Relaxed structures from a DFT study of Nb on Mo's site beside an adatom of H in free-standing monolayer 2H-MoTe2

They can include metastable forms and reference structures, such as a clean host or a free molecule. Learned potentials proposed many of the starting structures, and made any amorphous part.

A slab (HMo35NbTe72, charge +2), relaxed in r2SCAN+rVV10:
109
Lattice="21.2375 0 0 -10.6187 18.3922 0 0 0 20" pbc="T T F"
Te 7.083 2.048 8.147
Te 10.621 2.045 8.138
Te 14.16 2.049 8.148
Te 8.85 5.113 8.14
Te 12.393 5.112 8.141
Te -3.538 8.178 8.14
Te 3.542 8.179 8.138
Te 7.086 8.176 8.139
Te 10.621 8.173 8.138
Te 14.156 8.177 8.14
Te -5.305 11.235 8.139
Te -1.77 11.243 8.138
Te 1.774 11.242 8.138
Te 5.309 11.235 8.137
Te 8.853 11.242 8.149
Te 12.39 11.241 8.148
Te -3.533 14.306 8.143
Te 0.002 14.303 8.135
Te 3.539 14.307 8.143
Te -1.767 17.373 8.141
Te 1.772 17.373 8.141
Te 3.531 2.041 8.183
Te 17.712 2.041 8.183
Te 0 2.081 8.191
Te -1.774 5.123 8.154
Te 1.779 5.122 8.154
Te 5.312 5.104 8.151
Te 15.93 5.104 8.152
Te 0.002 8.172 8.15
Te -7.077 14.3 8.167
Te 7.081 14.3 8.165
Te 10.621 14.31 8.177
Te -8.815 17.354 8.18
Te -5.297 17.369 8.156
Te 5.301 17.369 8.154
Te 8.819 17.355 8.182
Mo 7.09 0.006 9.947
Mo 10.621 0 9.938
Mo 14.153 0.006 9.947
Mo 8.858 3.071 9.94
Mo 12.384 3.069 9.94
Mo -3.546 6.146 9.949
Mo 3.55 6.149 9.947
Mo 7.08 6.137 9.94
Mo 10.621 6.129 9.938
Mo 14.162 6.139 9.941
Mo -5.307 9.192 9.939
Mo -1.769 9.205 9.94
Mo 1.774 9.203 9.939
Mo 5.313 9.192 9.938
Mo 8.857 9.196 9.94
Mo 12.384 9.196 9.941
Mo -7.066 12.244 9.948
Mo 7.068 12.244 9.946
Mo -3.54 12.262 9.939
Mo 0.003 12.259 9.936
Mo 3.545 12.263 9.938
Mo -1.759 15.328 9.938
Mo 1.763 15.327 9.938
Mo -1.783 3.116 9.983
Mo 1.786 3.112 9.981
Mo 5.319 3.06 9.957
Mo 15.926 3.061 9.958
Mo 0.002 6.131 9.955
Mo 10.624 12.253 9.957
Mo -5.29 15.321 9.953
Mo 5.297 15.323 9.953
Mo 8.844 15.305 9.983
Mo 12.396 15.307 9.984
Mo -7.039 18.384 9.981
Mo 7.038 18.383 9.981
Nb 10.622 18.381 10.042
Te 7.098 2.049 11.747
Te 10.62 2.044 11.739
Te 14.144 2.049 11.747
Te 5.321 5.117 11.743
Te 8.852 5.114 11.737
Te 12.389 5.114 11.737
Te 15.921 5.117 11.745
Te -3.54 8.19 11.744
Te 0.002 8.189 11.739
Te 3.545 8.19 11.743
Te 7.085 8.177 11.738
Te 10.62 8.169 11.74
Te 14.157 8.178 11.739
Te -5.297 11.228 11.743
Te -1.767 11.245 11.738
Te 1.772 11.244 11.736
Te 5.301 11.228 11.743
Te 8.845 11.228 11.745
Te 12.397 11.227 11.748
Te -3.519 14.298 11.744
Te 0.002 14.3 11.738
Te 3.524 14.299 11.743
Te -1.757 17.37 11.739
Te 1.762 17.369 11.739
Te 3.556 2.055 11.766
Te 17.686 2.055 11.768
Te 0.002 2.205 11.808
Te -1.786 5.163 11.77
Te 1.792 5.161 11.767
Te -7.048 14.27 11.755
Te 7.053 14.269 11.755
Te 10.62 14.279 11.775
Te -8.703 17.292 11.817
Te 8.703 17.29 11.818
Te -5.257 17.36 11.763
Te 5.26 17.359 11.765
H 10.603 18.362 11.865

A slab (HMo35NbTe72, charge +2, net moment 2 μB), relaxed in r2SCAN+rVV10:
109
Lattice="21.2375 0 0 -10.6187 18.3922 0 0 0 20" pbc="T T F"
Te 7.079 2.046 8.15
Te 10.62 2.046 8.138
Te 8.851 5.109 8.141
Te 12.39 5.109 8.142
Te 15.929 5.106 8.149
Te -3.54 8.177 8.141
Te 0.002 8.175 8.148
Te 3.543 8.177 8.141
Te 7.082 8.174 8.138
Te 10.62 8.174 8.141
Te 14.158 8.173 8.137
Te -5.307 11.237 8.141
Te -1.768 11.241 8.137
Te 1.77 11.241 8.137
Te 5.309 11.237 8.141
Te 12.387 11.24 8.15
Te -3.538 14.305 8.148
Te 0.001 14.304 8.137
Te 3.541 14.305 8.15
Te -1.765 17.371 8.142
Te 1.768 17.372 8.142
Te 3.533 2.039 8.18
Te 14.161 2.046 8.151
Te 17.707 2.039 8.18
Te 0.002 2.08 8.185
Te -1.773 5.118 8.155
Te 1.776 5.119 8.156
Te 5.312 5.106 8.15
Te 8.853 11.24 8.151
Te -7.073 14.296 8.157
Te 7.075 14.296 8.156
Te 10.62 14.315 8.183
Te -8.815 17.351 8.182
Te -5.299 17.372 8.159
Te 5.301 17.371 8.157
Te 8.818 17.352 8.185
Mo 7.095 0.001 9.949
Mo 10.62 0.005 9.94
Mo 14.147 -0.001 9.949
Mo 8.855 3.065 9.942
Mo 12.384 3.064 9.942
Mo -3.544 6.142 9.947
Mo 3.547 6.144 9.947
Mo 7.083 6.135 9.941
Mo 10.62 6.131 9.939
Mo 14.158 6.135 9.941
Mo -1.771 9.203 9.94
Mo 1.774 9.203 9.94
Mo 5.314 9.194 9.939
Mo 8.848 9.191 9.941
Mo 12.392 9.192 9.941
Mo 15.926 9.194 9.939
Mo -7.071 12.249 9.948
Mo -3.534 12.256 9.94
Mo 0.001 12.262 9.937
Mo 3.538 12.255 9.94
Mo 7.072 12.25 9.948
Mo -1.761 15.326 9.941
Mo 1.763 15.327 9.941
Mo -1.784 3.105 9.98
Mo 1.788 3.104 9.98
Mo 5.315 3.067 9.958
Mo 15.925 3.068 9.958
Mo 0.001 6.137 9.953
Mo 10.621 12.256 9.958
Mo -8.822 15.299 9.982
Mo -5.302 15.322 9.954
Mo 5.306 15.324 9.955
Mo 8.823 15.295 9.981
Nb -10.614 18.387 10.04
Mo -7.042 18.387 9.983
Mo 7.04 18.387 9.982
Te 7.094 2.047 11.747
Te 10.62 2.045 11.743
Te 14.147 2.047 11.746
Te 5.32 5.12 11.745
Te 8.853 5.111 11.738
Te 12.387 5.111 11.737
Te 15.921 5.12 11.746
Te -3.542 8.187 11.741
Te 0.001 8.191 11.741
Te 3.545 8.187 11.742
Te 7.081 8.174 11.742
Te 10.62 8.171 11.738
Te 14.159 8.174 11.741
Te -5.298 11.229 11.742
Te -1.765 11.242 11.74
Te 1.767 11.242 11.74
Te 5.301 11.229 11.743
Te 8.846 11.226 11.746
Te 12.394 11.226 11.746
Te -3.524 14.297 11.742
Te 0.001 14.301 11.741
Te 3.527 14.297 11.741
Te -1.755 17.367 11.743
Te 1.758 17.368 11.743
Te 3.558 2.055 11.769
Te 17.682 2.055 11.769
Te 0.002 2.201 11.808
Te -1.785 5.156 11.764
Te 1.788 5.156 11.764
Te -7.045 14.265 11.765
Te 7.048 14.266 11.766
Te 10.62 14.285 11.768
Te -8.701 17.286 11.819
Te 8.708 17.288 11.813
Te -5.258 17.362 11.764
Te 5.261 17.362 11.766
H 10.635 18.348 11.863

A slab (HMo35NbTe72, charge +2), relaxed in r2SCAN+rVV10:
109
Lattice="21.2375 0 0 -10.6187 18.3922 0 0 0 20" pbc="T T F"
Te 3.548 8.178 8.149
Te -3.526 14.297 8.149
Te -8.815 17.347 8.149
Te 3.543 2.044 8.166
Te 7.09 2.041 8.153
Te 10.624 2.041 8.169
Te 14.169 2.039 8.19
Te 0.001 2.086 8.159
Te -1.768 5.127 8.163
Te 1.781 5.115 8.174
Te 5.315 5.103 8.161
Te 8.856 5.107 8.156
Te 12.396 5.1 8.168
Te 15.931 5.101 8.176
Te -3.532 8.17 8.166
Te 0.005 8.176 8.158
Te 7.086 8.168 8.16
Te 10.62 8.166 8.155
Te 14.162 8.17 8.161
Te -5.302 11.233 8.157
Te -1.763 11.24 8.155
Te 1.779 11.234 8.16
Te 5.313 11.232 8.164
Te 8.852 11.237 8.17
Te 12.394 11.229 8.159
Te -7.07 14.294 8.172
Te 0.006 14.301 8.167
Te 3.545 14.3 8.175
Te 7.081 14.296 8.2
Te 10.619 14.3 8.181
Te -5.297 17.367 8.169
Te -1.76 17.368 8.157
Te 1.776 17.366 8.175
Te 5.305 17.364 8.239
Te 8.811 17.353 8.22
Te 17.718 2.024 8.264
Nb 0.037 0.012 10.001
Mo 3.553 0.004 9.967
Mo 7.097 0.003 9.957
Mo 14.13 0.004 10.002
Mo -1.731 3.13 9.998
Mo 1.787 3.07 9.974
Mo 5.326 3.052 9.959
Mo 8.848 3.069 9.958
Mo 12.39 3.06 9.975
Mo 15.917 3.081 10.001
Mo -3.537 6.13 9.972
Mo 0 6.141 9.965
Mo 7.085 6.122 9.956
Mo 10.626 6.126 9.958
Mo 14.16 6.134 9.965
Mo 3.555 6.151 9.959
Mo -5.302 9.193 9.958
Mo -1.761 9.205 9.957
Mo 1.778 9.189 9.956
Mo 5.313 9.187 9.959
Mo 8.856 9.189 9.959
Mo 12.385 9.186 9.957
Mo 7.073 12.239 9.977
Mo 10.635 12.247 9.967
Mo 14.166 12.244 9.959
Mo -3.533 12.259 9.955
Mo 0.008 12.251 9.957
Mo 3.543 12.253 9.966
Mo -8.84 15.309 9.975
Mo -5.28 15.31 9.959
Mo -1.771 15.326 9.958
Mo 1.77 15.318 9.972
Mo 5.298 15.297 10.004
Mo 8.859 15.288 10.007
Mo 0.003 18.383 9.965
Mo 7.056 18.355 10.094
Te 3.557 2.045 11.765
Te 7.091 2.04 11.762
Te 10.609 2.042 11.76
Te 0.027 2.104 11.825
Te 14.141 2.056 11.796
Te 17.721 2.164 11.789
Te 1.789 5.128 11.756
Te 5.318 5.105 11.753
Te 8.853 5.109 11.758
Te 12.387 5.112 11.763
Te 15.919 5.141 11.782
Te -1.756 5.166 11.792
Te -3.532 8.186 11.758
Te 0.008 8.186 11.759
Te 3.547 8.178 11.765
Te 7.086 8.164 11.754
Te 10.621 8.165 11.759
Te 14.16 8.18 11.758
Te -5.298 11.233 11.757
Te -1.765 11.241 11.758
Te 1.77 11.226 11.758
Te 5.305 11.217 11.768
Te 8.859 11.221 11.763
Te 12.403 11.221 11.762
Te -7.055 14.285 11.756
Te -3.525 14.294 11.765
Te -0.008 14.292 11.758
Te 3.513 14.266 11.785
Te 7.078 14.263 11.794
Te 10.65 14.265 11.785
Te -8.772 17.337 11.811
Te 5.163 17.288 11.82
Te -5.286 17.364 11.751
Te -1.77 17.365 11.761
Te 1.73 17.356 11.783
H 7.075 18.293 11.825
Te 8.956 17.278 11.851

A slab (HMo35NbTe72, charge +2), relaxed in r2SCAN+rVV10:
109
Lattice="21.2375 0 0 -10.6187 18.3922 0 0 0 20" pbc="T T F"
Te -8.792 17.338 7.449
Te 3.547 2.041 7.501
Te 7.089 2.042 7.497
Te 10.618 2.042 7.497
Te 14.163 2.039 7.52
Te 0.007 2.101 7.452
Te 17.693 2.056 7.5
Te -1.774 5.119 7.507
Te 1.783 5.115 7.513
Te 5.318 5.109 7.495
Te 8.858 5.108 7.491
Te 12.39 5.104 7.5
Te 15.922 5.113 7.496
Te -3.535 8.174 7.499
Te 0.004 8.179 7.492
Te 3.546 8.179 7.49
Te 7.084 8.165 7.502
Te 10.621 8.167 7.497
Te 14.163 8.172 7.496
Te -5.302 11.234 7.497
Te -1.761 11.24 7.494
Te 1.775 11.234 7.5
Te 5.309 11.227 7.494
Te 8.853 11.236 7.521
Te 12.395 11.221 7.499
Te -7.07 14.288 7.511
Te -3.529 14.297 7.493
Te 0.002 14.303 7.496
Te 3.552 14.306 7.522
Te 7.068 14.271 7.485
Te 10.633 14.281 7.498
Te -5.295 17.37 7.511
Te -1.758 17.365 7.491
Te 1.765 17.366 7.497
Te 5.281 17.365 7.481
Te 8.827 17.351 7.601
Mo 3.535 0.001 9.303
Mo 17.559 0.046 9.319
Nb 0.155 0.082 9.312
Mo -1.769 3.071 9.306
Mo 1.776 3.052 9.303
Mo 5.316 3.064 9.297
Mo 8.85 3.073 9.296
Mo 12.381 3.06 9.3
Mo 15.946 3.083 9.306
Mo 0 6.145 9.297
Mo 3.56 6.149 9.296
Mo 7.089 6.114 9.296
Mo 10.621 6.128 9.297
Mo 14.157 6.133 9.298
Mo 17.687 6.13 9.299
Mo -5.304 9.195 9.296
Mo -1.763 9.2 9.295
Mo 1.775 9.185 9.296
Mo 5.311 9.193 9.298
Mo 8.853 9.182 9.301
Mo 12.392 9.18 9.299
Mo 3.548 12.244 9.3
Mo 14.16 12.24 9.3
Mo -3.531 12.254 9.295
Mo 0.006 12.261 9.295
Mo 7.056 12.252 9.308
Mo 10.649 12.258 9.308
Mo 8.831 15.175 9.319
Mo -8.845 15.32 9.306
Mo -5.29 15.314 9.297
Mo -1.768 15.326 9.295
Mo 1.76 15.329 9.299
Mo 5.347 15.344 9.307
Mo -3.513 18.39 9.296
Mo 0.003 18.39 9.297
Mo 3.532 18.367 9.307
Te 8.823 17.349 10.877
Te 3.554 2.045 11.1
Te 7.09 2.042 11.094
Te 10.614 2.042 11.097
Te 14.154 2.044 11.089
Te 17.689 2.079 11.12
Te -1.773 5.129 11.094
Te 1.786 5.123 11.083
Te 5.318 5.109 11.097
Te 8.857 5.107 11.1
Te 12.388 5.106 11.096
Te 15.92 5.124 11.105
Te -3.534 8.178 11.094
Te 0.003 8.181 11.1
Te 3.544 8.178 11.102
Te 7.082 8.161 11.094
Te 10.622 8.164 11.1
Te 14.165 8.172 11.098
Te -5.298 11.233 11.097
Te -1.762 11.239 11.096
Te 1.771 11.232 11.094
Te 5.301 11.219 11.109
Te 8.853 11.226 11.09
Te 12.404 11.214 11.105
Te -7.061 14.284 11.091
Te -3.527 14.295 11.099
Te -0.002 14.3 11.097
Te 3.543 14.301 11.082
Te 7.051 14.256 11.136
Te 10.65 14.269 11.122
Te -5.286 17.369 11.085
Te -1.76 17.364 11.1
Te 1.753 17.364 11.105
Te 5.257 17.358 11.14
Te 0.013 2.121 11.159
Te -8.771 17.334 11.163
H 8.676 17.271 12.551

A slab (HMo35NbTe72), relaxed in r2SCAN+rVV10:
109
Lattice="21.2375 0 0 -10.6187 18.3922 0 0 0 20" pbc="T T F"
Te 3.534 2.04 8.18
Te 7.08 2.045 8.161
Te 10.618 2.044 8.16
Te 14.157 2.045 8.162
Te 17.702 2.039 8.183
Te -0.001 2.081 8.174
Te -1.777 5.121 8.164
Te 1.775 5.121 8.163
Te 5.312 5.108 8.161
Te 8.85 5.109 8.158
Te 12.387 5.109 8.159
Te 15.925 5.107 8.162
Te -3.542 8.179 8.155
Te 0 8.179 8.159
Te 3.54 8.179 8.154
Te 7.08 8.174 8.158
Te 10.618 8.172 8.159
Te 14.157 8.173 8.159
Te -5.306 11.235 8.155
Te -1.769 11.24 8.157
Te 1.768 11.24 8.158
Te 5.305 11.236 8.156
Te 8.85 11.237 8.162
Te 12.386 11.237 8.162
Te -7.072 14.293 8.164
Te -3.536 14.302 8.16
Te 0 14.303 8.159
Te 3.535 14.303 8.161
Te 7.071 14.294 8.167
Te 10.618 14.311 8.184
Te -8.816 17.349 8.173
Te 8.814 17.35 8.174
Te -5.297 17.369 8.165
Te -1.765 17.368 8.155
Te 1.764 17.368 8.157
Te 5.296 17.369 8.168
Mo 7.096 -0.001 9.954
Mo 14.141 0 9.957
Mo -1.781 3.097 9.974
Mo 1.78 3.096 9.974
Mo 5.314 3.066 9.96
Mo 8.85 3.067 9.954
Mo 12.386 3.067 9.955
Mo 15.922 3.067 9.962
Mo -3.548 6.145 9.955
Mo -0.001 6.143 9.957
Mo 3.546 6.145 9.953
Mo 7.082 6.131 9.953
Mo 10.618 6.13 9.954
Mo 14.155 6.131 9.954
Mo -5.309 9.196 9.952
Mo -1.772 9.2 9.953
Mo 1.771 9.199 9.952
Mo 5.308 9.196 9.952
Mo 8.849 9.193 9.954
Mo 12.388 9.192 9.954
Mo -7.071 12.247 9.955
Mo 7.071 12.246 9.956
Mo -3.537 12.258 9.953
Mo -0.001 12.261 9.953
Mo 3.536 12.258 9.954
Mo 10.618 12.255 9.962
Mo -8.826 15.301 9.975
Mo -5.299 15.319 9.958
Mo -1.766 15.326 9.953
Mo 1.766 15.326 9.954
Mo 5.298 15.319 9.96
Mo 8.826 15.303 9.978
Mo -7.049 18.387 9.974
Mo -0.001 18.39 9.953
Mo 7.048 18.385 9.977
Nb 10.617 18.388 10.022
Te 7.087 2.045 11.75
Te 10.618 2.044 11.748
Te 5.314 5.114 11.748
Te 8.85 5.11 11.749
Te 12.386 5.11 11.75
Te -0.001 8.185 11.75
Te 3.542 8.183 11.75
Te 7.079 8.173 11.747
Te 10.618 8.172 11.749
Te 14.158 8.174 11.748
Te -1.769 11.24 11.749
Te 1.767 11.24 11.749
Te -0.001 14.302 11.749
Te 14.149 2.045 11.752
Te 3.551 2.051 11.759
Te 17.686 2.051 11.761
Te 0 2.194 11.799
Te -1.784 5.148 11.758
Te 1.783 5.147 11.757
Te 15.922 5.115 11.75
Te -3.543 8.184 11.75
Te -5.303 11.232 11.75
Te 5.302 11.231 11.751
Te 8.846 11.23 11.752
Te 12.391 11.231 11.75
Te -7.052 14.272 11.759
Te -3.53 14.299 11.75
Te 3.529 14.298 11.752
Te 7.052 14.271 11.76
Te 10.619 14.29 11.76
Te -8.715 17.293 11.801
Te 8.71 17.291 11.807
Te -5.269 17.364 11.757
Te -1.761 17.368 11.751
Te 1.759 17.368 11.752
Te 5.267 17.363 11.76
H 10.6 18.363 11.846

A slab (HMo35NbTe72), relaxed in r2SCAN+rVV10:
109
Lattice="21.2375 0 0 -10.6187 18.3922 0 0 0 20" pbc="T T F"
Te 3.537 2.043 8.183
Te 7.08 2.044 8.174
Te 10.618 2.045 8.182
Te 14.159 2.041 8.191
Te 0.001 2.087 8.165
Te -1.767 5.126 8.179
Te 1.778 5.121 8.176
Te 5.311 5.11 8.175
Te 8.847 5.11 8.175
Te 12.386 5.107 8.181
Te 15.93 5.107 8.188
Te -3.537 8.178 8.178
Te 0.004 8.182 8.174
Te 3.543 8.178 8.172
Te 7.078 8.173 8.177
Te 10.617 8.174 8.176
Te 14.159 8.174 8.175
Te -5.303 11.237 8.174
Te -1.766 11.24 8.175
Te 1.77 11.238 8.176
Te 5.309 11.236 8.182
Te 8.845 11.238 8.181
Te 12.39 11.239 8.176
Te -7.068 14.296 8.175
Te -3.532 14.301 8.174
Te 0.003 14.303 8.181
Te 3.535 14.296 8.184
Te 7.071 14.297 8.198
Te 10.618 14.31 8.198
Te -8.81 17.349 8.153
Te -5.295 17.367 8.172
Te -1.768 17.368 8.171
Te 1.764 17.368 8.185
Te 5.303 17.365 8.245
Te 8.808 17.354 8.212
Te 17.709 2.028 8.253
Nb 0.027 0.006 9.997
Mo 7.091 -0.002 9.968
Mo 14.123 0.006 9.999
Mo -1.75 3.113 9.996
Mo 1.778 3.09 9.977
Mo 5.314 3.068 9.969
Mo 8.847 3.068 9.97
Mo 12.388 3.065 9.98
Mo 15.909 3.076 9.998
Mo -3.537 6.142 9.978
Mo 0.006 6.148 9.972
Mo 3.546 6.143 9.97
Mo 7.08 6.131 9.971
Mo 10.615 6.131 9.971
Mo 14.155 6.135 9.974
Mo -5.308 9.196 9.971
Mo -1.766 9.201 9.971
Mo 1.774 9.198 9.97
Mo 5.308 9.193 9.973
Mo 8.847 9.193 9.972
Mo 12.389 9.194 9.969
Mo 10.62 12.249 9.974
Mo -7.07 12.253 9.97
Mo -3.533 12.259 9.971
Mo 0.002 12.257 9.973
Mo 3.534 12.253 9.977
Mo 7.074 12.251 9.984
Mo -8.822 15.311 9.977
Mo -5.297 15.321 9.969
Mo -1.767 15.327 9.971
Mo 1.769 15.321 9.98
Mo 5.29 15.293 10.002
Mo 8.834 15.298 10.004
Mo -7.051 18.386 9.97
Mo -0.009 18.389 9.974
Mo 7.064 18.37 10.083
Te 3.545 2.043 11.759
Te 7.078 2.043 11.764
Te 10.608 2.045 11.767
Te 0.023 2.101 11.815
Te 14.138 2.055 11.793
Te 17.71 2.164 11.787
Te 1.782 5.128 11.768
Te 5.311 5.109 11.765
Te 8.846 5.109 11.766
Te 12.382 5.115 11.768
Te 15.92 5.138 11.777
Te -1.756 5.156 11.783
Te -3.538 8.186 11.768
Te 0.006 8.185 11.768
Te 3.541 8.176 11.769
Te 7.079 8.171 11.767
Te 10.618 8.174 11.765
Te 14.157 8.18 11.766
Te -5.303 11.237 11.767
Te -1.768 11.24 11.768
Te 1.765 11.231 11.77
Te 5.304 11.226 11.772
Te 8.852 11.229 11.772
Te 12.395 11.233 11.765
Te -7.059 14.292 11.769
Te -3.534 14.302 11.766
Te -0.007 14.298 11.769
Te 3.512 14.271 11.788
Te 7.071 14.273 11.796
Te 10.646 14.281 11.77
Te -8.774 17.343 11.806
Te 5.175 17.298 11.801
Te 8.957 17.277 11.847
Te -5.291 17.367 11.764
Te -1.776 17.368 11.77
Te 1.729 17.363 11.782
H 7.122 18.303 11.814

A slab (HMo35NbTe72), relaxed in r2SCAN+rVV10:
109
Lattice="21.2375 0 0 -10.6187 18.3922 0 0 0 20" pbc="T T F"
Te 3.529 2.037 7.529
Te 7.078 2.043 7.496
Te 10.615 2.044 7.497
Te 14.156 2.042 7.522
Te 0.008 2.109 7.455
Te 17.689 2.062 7.496
Te -1.774 5.117 7.519
Te 1.777 5.129 7.493
Te 5.308 5.108 7.496
Te 8.846 5.107 7.504
Te 12.384 5.108 7.497
Te 15.922 5.115 7.499
Te -3.54 8.179 7.495
Te 0 8.181 7.495
Te 3.539 8.179 7.501
Te 7.078 8.171 7.498
Te 10.616 8.171 7.498
Te 14.158 8.174 7.507
Te -5.305 11.237 7.495
Te -1.767 11.241 7.503
Te 1.77 11.241 7.495
Te 5.304 11.23 7.495
Te 8.847 11.238 7.523
Te 12.391 11.231 7.5
Te -7.074 14.296 7.52
Te -3.534 14.302 7.495
Te 0.002 14.304 7.495
Te 3.543 14.307 7.52
Te 7.065 14.279 7.486
Te 10.63 14.288 7.497
Te -8.788 17.344 7.456
Te -5.288 17.366 7.494
Te -1.766 17.367 7.501
Te 1.759 17.37 7.494
Te 5.28 17.371 7.486
Te 8.826 17.357 7.585
Mo 7.087 0 9.294
Mo 10.621 0.002 9.295
Nb 0.131 0.075 9.304
Mo 17.573 0.052 9.311
Mo 1.753 3.109 9.3
Mo 5.319 3.071 9.295
Mo 8.847 3.058 9.294
Mo 12.374 3.071 9.297
Mo 15.937 3.083 9.303
Mo 19.458 3.06 9.303
Mo 0.014 6.148 9.296
Mo 3.545 6.137 9.294
Mo 7.072 6.131 9.294
Mo 10.62 6.131 9.295
Mo 14.152 6.125 9.296
Mo 17.681 6.148 9.297
Mo -5.301 9.201 9.295
Mo -1.769 9.194 9.293
Mo 1.765 9.204 9.293
Mo 5.312 9.197 9.295
Mo 8.847 9.18 9.298
Mo 12.381 9.193 9.297
Mo 3.541 12.245 9.296
Mo 14.165 12.238 9.298
Mo -3.541 12.262 9.294
Mo 0.008 12.266 9.293
Mo 7.048 12.258 9.303
Mo 10.639 12.261 9.305
Mo 8.832 15.193 9.311
Mo -5.287 15.33 9.297
Mo -1.765 15.318 9.294
Mo 1.756 15.336 9.296
Mo 5.332 15.34 9.3
Mo 12.38 15.321 9.304
Mo -7.05 18.355 9.301
Mo 3.522 18.367 9.303
Te 8.821 17.354 10.87
Te 3.535 2.041 11.068
Te 7.079 2.043 11.092
Te 10.612 2.043 11.093
Te 14.148 2.046 11.08
Te 0.013 2.125 11.149
Te 17.686 2.079 11.114
Te -1.773 5.125 11.078
Te 1.78 5.136 11.099
Te 5.309 5.109 11.092
Te 8.845 5.106 11.084
Te 12.383 5.11 11.094
Te 15.92 5.124 11.098
Te -3.538 8.182 11.095
Te 0 8.183 11.093
Te 3.538 8.179 11.086
Te 7.076 8.168 11.093
Te 10.617 8.168 11.095
Te 14.159 8.174 11.084
Te -5.301 11.236 11.096
Te -1.767 11.241 11.083
Te 1.767 11.24 11.093
Te 5.297 11.223 11.102
Te 8.846 11.229 11.082
Te 12.397 11.225 11.099
Te -7.067 14.293 11.079
Te -3.531 14.3 11.093
Te -0.001 14.302 11.093
Te 3.537 14.303 11.076
Te 7.05 14.266 11.122
Te 10.643 14.277 11.115
Te -8.773 17.341 11.149
Te -5.28 17.365 11.1
Te -1.766 17.367 11.086
Te 1.75 17.367 11.101
Te 5.261 17.364 11.122
H 8.663 17.263 12.545

A slab (HMo35NbTe72), relaxed in r2SCAN+rVV10:
109
Lattice="21.2375 0 0 -10.6187 18.3922 0 0 0 20" pbc="T T F"
Te 3.542 2.031 7.53
Te 7.091 2.037 7.497
Te 10.628 2.038 7.498
Te 14.169 2.037 7.523
Te 0.021 2.103 7.456
Te 17.702 2.057 7.495
Te -1.761 5.112 7.52
Te 1.79 5.123 7.494
Te 5.321 5.101 7.497
Te 8.859 5.101 7.505
Te 12.397 5.103 7.498
Te 15.935 5.11 7.499
Te -3.526 8.174 7.495
Te 0.014 8.175 7.496
Te 3.553 8.173 7.503
Te 7.091 8.164 7.498
Te 10.629 8.165 7.498
Te 14.171 8.169 7.507
Te -5.291 11.232 7.496
Te -1.754 11.236 7.505
Te 1.783 11.236 7.496
Te 5.317 11.224 7.495
Te 8.86 11.232 7.523
Te 12.405 11.225 7.5
Te -7.06 14.291 7.521
Te -3.52 14.296 7.497
Te 0.015 14.299 7.496
Te 3.557 14.302 7.521
Te 7.079 14.273 7.486
Te 10.644 14.281 7.497
Te -8.775 17.338 7.457
Te -5.275 17.36 7.495
Te -1.752 17.362 7.504
Te 1.772 17.365 7.495
Te 5.294 17.366 7.487
Te 8.838 17.35 7.583
Mo 17.587 0.048 9.311
Nb 0.144 0.069 9.305
Mo 1.765 3.103 9.301
Mo 5.332 3.064 9.297
Mo 8.86 3.052 9.295
Mo 12.387 3.065 9.298
Mo 15.952 3.078 9.304
Mo 19.471 3.054 9.303
Mo -3.544 6.143 9.297
Mo 0.028 6.142 9.297
Mo 3.558 6.131 9.295
Mo 7.085 6.126 9.295
Mo 10.634 6.126 9.295
Mo 14.166 6.12 9.296
Mo -5.288 9.195 9.295
Mo -1.756 9.188 9.294
Mo 1.778 9.199 9.295
Mo 5.326 9.191 9.296
Mo 8.86 9.174 9.298
Mo 12.394 9.188 9.297
Mo -7.059 12.232 9.298
Mo 3.555 12.239 9.297
Mo -3.528 12.258 9.295
Mo 0.021 12.261 9.294
Mo 7.061 12.252 9.304
Mo 10.653 12.255 9.305
Mo 8.846 15.185 9.311
Mo -5.273 15.325 9.298
Mo -1.751 15.312 9.295
Mo 1.77 15.331 9.297
Mo 5.347 15.334 9.302
Mo 12.392 15.315 9.304
Mo -7.037 18.349 9.302
Mo -3.519 18.387 9.296
Mo 0.016 18.389 9.296
Mo 3.535 18.361 9.303
Te 8.834 17.347 10.871
Te 3.548 2.035 11.07
Te 7.092 2.037 11.094
Te 10.625 2.038 11.094
Te 14.162 2.041 11.08
Te 0.025 2.118 11.149
Te 17.699 2.074 11.115
Te -1.76 5.119 11.077
Te 1.793 5.13 11.101
Te 5.322 5.103 11.093
Te 8.859 5.101 11.084
Te 12.396 5.105 11.094
Te 15.933 5.118 11.099
Te -3.525 8.177 11.096
Te 0.014 8.178 11.094
Te 3.551 8.173 11.087
Te 7.089 8.162 11.094
Te 10.63 8.162 11.095
Te 14.172 8.169 11.084
Te -5.288 11.23 11.096
Te -1.753 11.235 11.084
Te 1.781 11.235 11.094
Te 5.31 11.217 11.102
Te 8.86 11.223 11.081
Te 12.411 11.219 11.1
Te -7.053 14.288 11.079
Te -3.518 14.295 11.095
Te 0.013 14.297 11.095
Te 3.551 14.298 11.076
Te 7.064 14.259 11.123
Te 10.657 14.27 11.116
Te -8.76 17.335 11.15
Te -5.267 17.36 11.102
Te -1.753 17.361 11.087
Te 1.763 17.362 11.102
Te 5.275 17.359 11.122
H 8.679 17.253 12.544
